Relaxed crystal structures

Ag5SbS4 (Cmc21), relaxed in r2SCAN:
{"group": "Cmc2_1", "cell": {"a": 7.793, "b": 12.392, "c": 8.792}, "sites": [["Sb", "4a", 0, 0.3267, 0.102], ["Ag", "4a", 0, 0.8565, 0.1665], ["Ag", "8b", 0.1924, 0.0591, 0.3183], ["Ag", "8b", 0.3157, 0.1223, 0.0059], ["S", "4a", 0, 0.0252, 0.0152], ["S", "4a", 0, 0.5156, 0.1958], ["S", "8b", 0.2317, 0.2658, 0.2694]]}

BiCd2VO6 (Cmc21), relaxed in r2SCAN:
{"group": "Cmc2_1", "cell": {"a": 8.674, "b": 11.5, "c": 5.626}, "sites": [["Bi", "4a", 0, 0.0956, 0], ["Cd", "8b", 0.2031, 0.3877, 0.0123], ["V", "4a", 0, 0.331, 0.5208], ["O", "4a", 0, 0.2983, 0.2199], ["O", "4a", 0, 0.477, 0.5438], ["O", "8b", 0.1557, 0.0046, 0.257], ["O", "8b", 0.1596, 0.2743, 0.6614]]}

Rb2SrMgI6 (Cmc21), relaxed in r2SCAN:
{"group": "Cmc2_1", "cell": {"a": 14.053, "b": 16.886, "c": 8.083}, "sites": [["Sr", "4a", 0, 0.0826, 0], ["Rb", "8b", 0.1777, 0.4007, 0.112], ["Mg", "4a", 0, 0.2924, 0.6726], ["I", "4a", 0, 0.277, 0.3397], ["I", "4a", 0, 0.4471, 0.7751], ["I", "8b", 0.1489, 0.0388, 0.2988], ["I", "8b", 0.149, 0.2213, 0.8396]]}

K2SrMgI6 (Cmc21), relaxed in r2SCAN:
{"group": "Cmc2_1", "cell": {"a": 13.578, "b": 16.594, "c": 7.97}, "sites": [["Sr", "4a", 0, 0.0874, 0], ["K", "8b", 0.177, 0.4014, 0.1025], ["Mg", "4a", 0, 0.2948, 0.6586], ["I", "4a", 0, 0.2784, 0.3196], ["I", "4a", 0, 0.4508, 0.7703], ["I", "8b", 0.1544, 0.0376, 0.2982], ["I", "8b", 0.1554, 0.2244, 0.8271]]}

K2SrMgI4Br2 (Cmc21), relaxed in r2SCAN:
{"group": "Cmc2_1", "cell": {"a": 13.118, "b": 16.406, "c": 7.729}, "sites": [["Sr", "4a", 0, 0.0849, 0], ["K", "8b", 0.1882, 0.4078, 0.0602], ["Mg", "4a", 0, 0.2897, 0.6284], ["I", "4a", 0, 0.2718, 0.2797], ["I", "4a", 0, 0.45, 0.7272], ["Br", "8b", 0.1464, 0.0246, 0.2794], ["I", "8b", 0.161, 0.2235, 0.8065]]}

Rb2SrBeI6 (Cmc21), relaxed in r2SCAN:
{"group": "Cmc2_1", "cell": {"a": 14.072, "b": 16.407, "c": 7.942}, "sites": [["Sr", "4a", 0, 0.08, 0], ["Rb", "8b", 0.1773, 0.3994, 0.145], ["Be", "4a", 0, 0.2981, 0.7111], ["I", "4a", 0, 0.2876, 0.4112], ["I", "4a", 0, 0.4392, 0.8055], ["I", "8b", 0.1497, 0.0465, 0.3091], ["I", "8b", 0.1381, 0.2293, 0.8409]]}

Rb2BaBeI6 (Cmc21), relaxed in r2SCAN:
{"group": "Cmc2_1", "cell": {"a": 14.157, "b": 16.743, "c": 7.999}, "sites": [["Ba", "4a", 0, 0.0943, 0], ["Rb", "8b", 0.1749, 0.3996, 0.1094], ["Be", "4a", 0, 0.2993, 0.6607], ["I", "4a", 0, 0.2828, 0.3593], ["I", "4a", 0, 0.4388, 0.7474], ["I", "8b", 0.1545, 0.0373, 0.305], ["I", "8b", 0.14, 0.2371, 0.7876]]}

Cs2SrBeI6 (Cmc21), relaxed in r2SCAN:
{"group": "Cmc2_1", "cell": {"a": 14.841, "b": 16.589, "c": 8.073}, "sites": [["Sr", "4a", 0, 0.0761, 0], ["Cs", "8b", 0.1787, 0.3988, 0.1531], ["Be", "4a", 0, 0.2953, 0.7183], ["I", "4a", 0, 0.2852, 0.4242], ["I", "4a", 0, 0.4353, 0.8089], ["I", "8b", 0.142, 0.0474, 0.3076], ["I", "8b", 0.1301, 0.2257, 0.8455]]}

Rb2YbBeI6 (Cmc21), relaxed in r2SCAN:
{"group": "Cmc2_1", "cell": {"a": 14.04, "b": 16.137, "c": 7.802}, "sites": [["Yb", "4a", 0, 0.073, 0], ["Rb", "8b", 0.179, 0.3988, 0.157], ["Be", "4a", 0, 0.2944, 0.7296], ["I", "4a", 0, 0.2852, 0.4258], ["I", "4a", 0, 0.4382, 0.8234], ["I", "8b", 0.1427, 0.0471, 0.3063], ["I", "8b", 0.1353, 0.2217, 0.866]]}

Rb2SrBeI6 (C2/c), relaxed in r2SCAN:
{"group": "C2/c", "cell": {"a": 14.721, "b": 16.777, "c": 8.154, "beta": 98.7}, "sites": [["Sr", "4e", 0, 0.0606, 0.25], ["Be", "4e", 0, 0.3022, 0.25], ["Rb", "8f", 0.1707, 0.4044, 0.6571], ["I", "8f", 0.1456, 0.0509, 0.9854], ["I", "8f", 0.1099, 0.2168, 0.4259], ["I", "8f", 0.0772, 0.3857, 0.0719]]}

Rb2SrBeI6 (Pnma), relaxed in r2SCAN:
{"group": "Pnma", "cell": {"a": 8.189, "b": 14.49, "c": 16.342}, "sites": [["Sr", "4c", 0.8886, 0.25, 0.3246], ["Rb", "8d", 0.1276, 0.4199, 0.6518], ["Be", "4c", 0.6817, 0.25, 0.555], ["I", "4c", 0.3923, 0.25, 0.5421], ["I", "4c", 0.7852, 0.25, 0.6945], ["I", "8d", 0.179, 0.3994, 0.2864], ["I", "8d", 0.8031, 0.385, 0.4866]]}
